Relaxed structures from a DFT study of these cases:
- a full inhibitor layer of butanethiol (bound by BuSH + OH* → C4H9S* + H2O) on amorphous Ta2O5 with 4.7 OH per nm²
- an inhibitor layer of butanethiol (bound by BuSH + OH* → C4H9S* + H2O) on amorphous Ta2O5 with 4.7 OH per nm²

They can include metastable forms and reference structures, such as a clean host or a free molecule. Learned potentials proposed many of the starting structures, and made any amorphous part.

A slab (C12H36O63S3Ta24), relaxed in r2SCAN+rVV10 with the first 49 atoms held:
138
Lattice="11.1278 0 0 -0.443 11.4116 0 0 0 32.5" pbc="T T F"
H 3.724 9.519 6
H 2.882 7.387 6.176
O 2.842 9.295 6.318
O 2.924 6.495 6.567
H 0.595 9.244 6.573
H 1.854 0.684 7.546
O 0.745 9.534 7.479
H 6.773 5.905 7.679
O 9.882 7.999 7.74
O 7.698 6.181 7.752
O 4.599 10.291 7.785
O 2.536 0.328 8.125
O 4.84 5.154 8.054
Ta 2.679 9.712 8.248
Ta 3.183 6.081 8.387
O 7.596 0.341 8.471
O 9.711 10.951 8.577
H 5.228 4.593 8.747
O 1.61 5.16 8.701
O 10.525 2.332 8.774
O 10.202 5.142 8.752
Ta 9.133 6.652 8.841
O 3.209 7.957 8.753
Ta 5.841 0.005 9.033
O 1.934 2.64 8.963
Ta 10.502 9.309 9.037
O 4.866 1.625 9.154
Ta 9.224 1.087 9.33
Ta 0.371 3.85 9.551
O 7.918 2.576 9.663
O 1.227 9.525 9.707
Ta 3.028 1.444 9.814
O 8.508 8.423 9.819
O 3.427 10.754 9.916
O -0.254 7.551 10.129
O 3.652 5.793 10.381
O 8.093 5.995 10.474
O 5.946 4.169 10.618
O 5.814 10.594 10.649
Ta 7.89 4.029 10.814
O 9.86 3.814 10.904
O 9.649 0.663 11.041
O 5.704 8.032 10.97
O 10.435 9.963 11.014
O 1.763 1.004 11.234
O 3.557 2.826 11.165
O 1.224 3.877 11.188
Ta 7.494 7.897 11.373
O 2.809 8.551 11.393
Ta 4.316 4.61 11.554
Ta 0.806 8.422 11.563
Ta 4.365 9.517 11.562
Ta -0.219 11.396 12.232
O 1.307 6.808 12.499
O 7.656 9.396 12.496
O 3.786 11.167 12.531
O -0.037 2.028 12.58
O 8.002 3.516 12.589
Ta 1.952 2.722 12.707
O 10.221 8.063 12.717
O 1.008 9.98 12.716
O 2.905 4.616 12.932
O 5.369 5.522 12.873
Ta 10.018 3.588 12.991
O 9.947 5.418 13.028
O 7.698 6.82 13.018
O 4.823 8.934 13.291
O 3.588 2.288 13.651
O 9.697 11.013 13.662
O 1.648 0.866 13.775
O 0.791 3.932 13.847
Ta 3.504 0.392 14.087
Ta 1.706 5.801 14.097
Ta 9.624 7.044 14.115
O 7.353 0.252 14.166
Ta 8.119 10.198 14.191
Ta 6.489 5.895 14.319
O 2.957 7.193 14.584
O 9.396 3.134 14.769
O 0.115 6.61 14.946
O 8.69 8.522 14.997
O 3.025 10.079 15.044
Ta 4.133 8.553 15.067
O 6.313 4.224 15.225
O 8.33 5.68 15.191
O 5.616 7.138 15.284
O 4.918 0.831 15.384
O 6.048 9.686 15.449
H 1.916 2.689 15.69
Ta 8.048 3.785 15.897
Ta 6.638 0.428 15.987
O 8.191 10.977 16.148
S 2.641 4.94 16.192
H 6.364 9.183 16.212
O 7.367 2.113 16.482
C 1.946 3.3 16.592
H 0.91 3.436 16.917
H 8.48 10.445 16.895
H 2.525 0.572 16.982
H 4.862 6.283 17.331
H 3.826 2.618 17.376
S 3.973 8.512 17.53
C 2.769 2.606 17.664
O 5.79 11.145 17.705
H 9.676 1.753 17.815
C 2.315 1.167 17.883
H 5.246 10.35 17.901
H 1.226 1.142 18.002
S 8.719 4.524 18.034
C 4.879 7.025 18.126
H 5.917 7.308 18.316
H 10.09 10.815 18.427
H 2.693 3.166 18.603
C 9.584 1.971 18.884
H 7.521 2.632 18.928
H 4.947 4.459 18.931
H 4.076 0.55 18.98
C 2.989 0.517 19.082
C 8.519 3.034 19.104
H 8.284 0.302 19.235
H 10.557 2.353 19.211
H 3.191 6.21 19.153
H 2.253 10.882 19.189
C 4.24 6.435 19.37
C 9.876 11.03 19.48
C 9.237 0.681 19.622
C 4.963 5.154 19.779
H -0.311 11.359 19.928
H 2.725 1.043 20.004
H 6.018 5.375 19.973
H 9.586 10.095 19.961
H 8.556 3.422 20.124
H 4.252 7.158 20.192
H 9.071 0.896 20.684
H 3.286 4.257 20.817
C 4.337 4.491 20.999
H 4.846 3.561 21.255
H 4.381 5.149 21.87
